Relaxed surfaces of HfSc2N3 (C2/m)

Miller indices refer to the conventional cell with roughly a = 5.5 Å, b = 9.5 Å, c = 5.5 Å, beta = 109.5°. A slab's termination, or an adsorbate's site, needn't be the most stable one. Unless it was free, the lattice is the bulk crystal's, which may come from another functional.

A (131) slab (10 Hf, 30 N and 20 Sc atoms), relaxed in r2SCAN+rVV10:
60
Lattice="7.1057 0 0 -2.8393 8.5263 0 0 0 24.0282" pbc="T T F"
N 4.27 1.383 7.523
N -1.385 4.274 7.528
N 2.806 5.699 7.517
N 0.039 7.083 7.521
Sc 2.138 0.709 7.578
Sc 6.381 2.134 7.584
N 1.416 2.869 7.557
Sc 3.571 3.544 7.597
Hf 0.704 4.967 7.633
Sc 4.978 6.38 7.601
Hf 2.128 7.823 7.631
N 4.235 8.509 7.559
N 2.11 0.716 9.73
N -0.69 2.117 9.742
N 0.714 4.955 9.708
N 2.15 7.818 9.705
Hf 0.012 0.003 9.8
Sc 4.263 1.43 9.805
Hf 1.429 2.824 9.801
N 3.542 3.545 9.75
Sc 5.664 4.248 9.797
Sc 2.863 5.671 9.803
N 4.972 6.406 9.755
Sc -0.009 7.113 9.816
Sc 2.13 0.707 12.014
N 4.263 1.432 12.029
Sc -0.7 2.131 12.022
N 1.43 2.848 12
Hf 3.552 3.547 12.017
N 5.671 4.27 12.016
Sc 0.711 4.97 12.014
N 2.856 5.67 12.012
Hf 4.975 6.393 12.012
N -0.008 7.093 12.028
Sc 2.121 7.809 12.007
N 4.264 8.509 11.999
Hf 4.249 1.411 14.228
Sc 1.43 2.828 14.212
Sc 5.664 4.269 14.225
Sc 2.863 5.692 14.231
Hf -0.008 7.117 14.227
Sc 4.264 8.51 14.223
N 2.151 0.699 14.298
N 6.377 2.122 14.323
N 3.555 3.535 14.273
N 0.707 4.986 14.321
N -2.121 6.396 14.278
N 2.111 7.823 14.287
Hf 6.399 2.118 16.397
Sc 3.549 3.56 16.427
Hf 0.718 4.974 16.395
Sc 4.956 6.396 16.432
Sc 2.146 7.806 16.444
N -0.009 0.032 16.505
Sc 2.123 0.706 16.45
N 4.292 1.431 16.47
N 1.382 2.858 16.507
N -1.384 4.242 16.511
N 2.807 5.667 16.5
N 0.006 7.071 16.471

A (10-1) slab (10 Hf, 30 N and 20 Sc atoms), relaxed in r2SCAN+rVV10:
60
Lattice="6.3569 0 0 0 9.5331 0 0 0 24.0264" pbc="T T F"
N 1.564 1.616 7.523
N 1.544 4.767 7.529
N 4.811 4.767 7.517
N 1.564 7.917 7.523
Sc 0.009 0 7.582
Sc 3.156 0 7.574
N 4.784 1.615 7.558
Hf 0.007 3.169 7.634
Sc 3.17 3.178 7.602
Hf 0.007 6.364 7.634
Sc 3.17 6.355 7.602
N 4.784 7.918 7.558
N 3.197 0 9.724
N 6.327 0 9.739
N 6.346 3.165 9.707
N 6.346 6.369 9.707
Sc 1.594 1.567 9.806
Hf 4.752 1.577 9.801
N 3.185 3.167 9.757
Sc 1.609 4.767 9.809
Sc 4.748 4.767 9.807
N 3.185 6.366 9.757
Sc 1.594 7.966 9.806
Hf 4.752 7.956 9.801
Sc 3.177 0 12.013
Sc 6.355 0 12.013
N 1.591 1.602 12.028
N 4.762 1.602 11.998
Hf 3.177 3.174 12.013
Sc 6.355 3.191 12.013
N 1.605 4.767 12.016
N 4.749 4.767 12.011
Sc 6.355 6.342 12.013
Hf 3.177 6.359 12.013
N 1.591 7.932 12.028
N 4.762 7.932 11.998
Hf 1.601 1.577 14.226
Sc 4.76 1.567 14.22
Sc 1.606 4.767 14.22
Sc 4.745 4.767 14.218
Hf 1.601 7.956 14.226
Sc 4.76 7.966 14.22
N 0.027 0 14.288
N 3.157 0 14.303
N 0.008 3.165 14.319
N 3.168 3.167 14.27
N 0.008 6.369 14.319
N 3.168 6.366 14.27
Sc 6.344 0 16.445
Sc 3.184 3.178 16.424
Hf 6.347 3.169 16.392
Sc 3.184 6.355 16.424
Hf 6.347 6.364 16.392
Sc 3.197 0 16.453
N 1.57 1.615 16.468
N 4.79 1.616 16.504
N 1.542 4.767 16.51
N 4.81 4.767 16.498
N 1.57 7.918 16.468
N 4.79 7.917 16.504
